Relaxed point defects in Fe2PdAl2B2 (Cmmm)

Each is one defect in a periodic cell, named by the atoms that it adds and removes. Nearby atoms may have rearranged, and its site needn't be the most stable one. Unless it was free, the lattice is the bulk crystal's, which may come from another functional.

One Al vacancy (Al31B32Fe32Pd16, net moment 0.3 μB), relaxed in r2SCAN:
111
Lattice="-5.837 0 5.8093 -11.674 0 0 -23.3479 -17.4224 0" pbc="T T T"
Pd -32.105 -17.42 0
Pd -29.185 -17.42 0
Pd -26.265 -17.42 0
Fe -26.27 -14.179 0
Fe -23.348 -14.17 0.006
Fe -20.426 -14.179 0
Fe -24.812 -11.958 0.005
Fe -21.884 -11.958 0.005
Fe -18.966 -11.949 0.002
Fe -16.056 -11.949 0.002
Pd -21.889 -8.696 0.004
Pd -13.133 -8.696 0.004
Fe -14.593 -3.248 0
Fe -11.674 -3.248 0
Fe -8.754 -3.248 0
Fe -5.837 -3.249 0
Pd 0 0.002 0.002
Al -33.565 -15.792 1.452
Al -30.644 -15.801 1.452
Al -27.726 -15.801 1.452
Al -24.805 -15.792 1.452
B -30.648 -13.542 1.452
B -27.722 -13.542 1.452
B -24.797 -13.523 1.452
B -21.898 -13.523 1.452
B -29.185 -12.583 1.452
B -26.264 -12.573 1.452
B -20.432 -12.573 1.452
B -23.348 -12.517 1.452
Al -26.218 -10.325 1.452
Al -20.478 -10.325 1.452
Al -17.511 -10.333 1.452
Al -20.43 -7.107 1.452
Al -17.511 -7.105 1.452
Al -14.592 -7.107 1.452
Al -11.674 -7.118 1.452
B -11.674 -4.851 1.452
B -17.511 -4.845 1.452
B -14.593 -4.846 1.452
B -8.755 -4.846 1.452
B -16.052 -3.882 1.452
B -13.133 -3.882 1.452
B -10.215 -3.882 1.452
B -7.296 -3.882 1.452
Al -13.133 -1.619 1.452
Al -10.215 -1.619 1.452
Al -7.297 -1.617 1.452
Al -4.377 -1.617 1.452
Pd -32.105 -17.42 2.905
Pd -29.185 -17.42 2.905
Pd -26.265 -17.42 2.905
Fe -32.1 -14.179 2.905
Fe -29.185 -14.174 2.907
Fe -26.27 -14.179 2.905
Fe -23.348 -14.17 2.899
Fe -24.812 -11.958 2.899
Fe -21.884 -11.958 2.899
Fe -27.73 -11.949 2.903
Fe -18.966 -11.949 2.903
Pd -24.806 -8.696 2.9
Pd -21.889 -8.696 2.9
Pd -18.969 -8.725 2.907
Pd -16.053 -8.725 2.907
Fe -21.888 -5.475 2.906
Fe -18.971 -5.48 2.907
Fe -16.051 -5.48 2.907
Fe -13.134 -5.475 2.906
Fe -17.511 -3.249 2.904
Fe -14.593 -3.248 2.905
Fe -11.674 -3.248 2.904
Fe -8.754 -3.248 2.905
Pd -11.674 0.002 2.903
B -23.348 -12.568 4.349
Al -23.348 -10.323 4.301
Al -36.481 -15.798 4.355
Al -33.563 -15.798 4.355
Al -30.644 -15.798 4.358
Al -27.726 -15.798 4.358
B -33.563 -13.538 4.353
B -30.643 -13.538 4.36
B -27.726 -13.538 4.36
B -24.806 -13.538 4.353
B -32.103 -12.58 4.357
B -29.185 -12.568 4.365
B -26.266 -12.58 4.357
Al -29.185 -10.323 4.413
Al -26.266 -10.324 4.357
Al -20.429 -10.324 4.357
Al -23.348 -7.108 4.352
Al -20.429 -7.118 4.357
Al -17.511 -7.108 4.362
Al -14.592 -7.118 4.357
B -20.429 -4.847 4.357
B -17.511 -4.845 4.357
B -14.592 -4.847 4.357
B -11.674 -4.845 4.357
B -18.97 -3.882 4.357
B -16.051 -3.882 4.357
B -13.133 -3.882 4.357
B -10.214 -3.882 4.357
Al -16.052 -1.618 4.357
Al -13.133 -1.618 4.357
Al -10.215 -1.618 4.357
Al -7.296 -1.618 4.357
Fe -35.022 -14.174 5.807
Pd -24.806 -8.725 5.806
Pd -21.89 -8.725 5.806
Fe -24.808 -5.48 5.807
Fe -21.888 -5.48 5.807
Fe -18.971 -5.475 5.808
Fe -16.051 -5.475 5.808
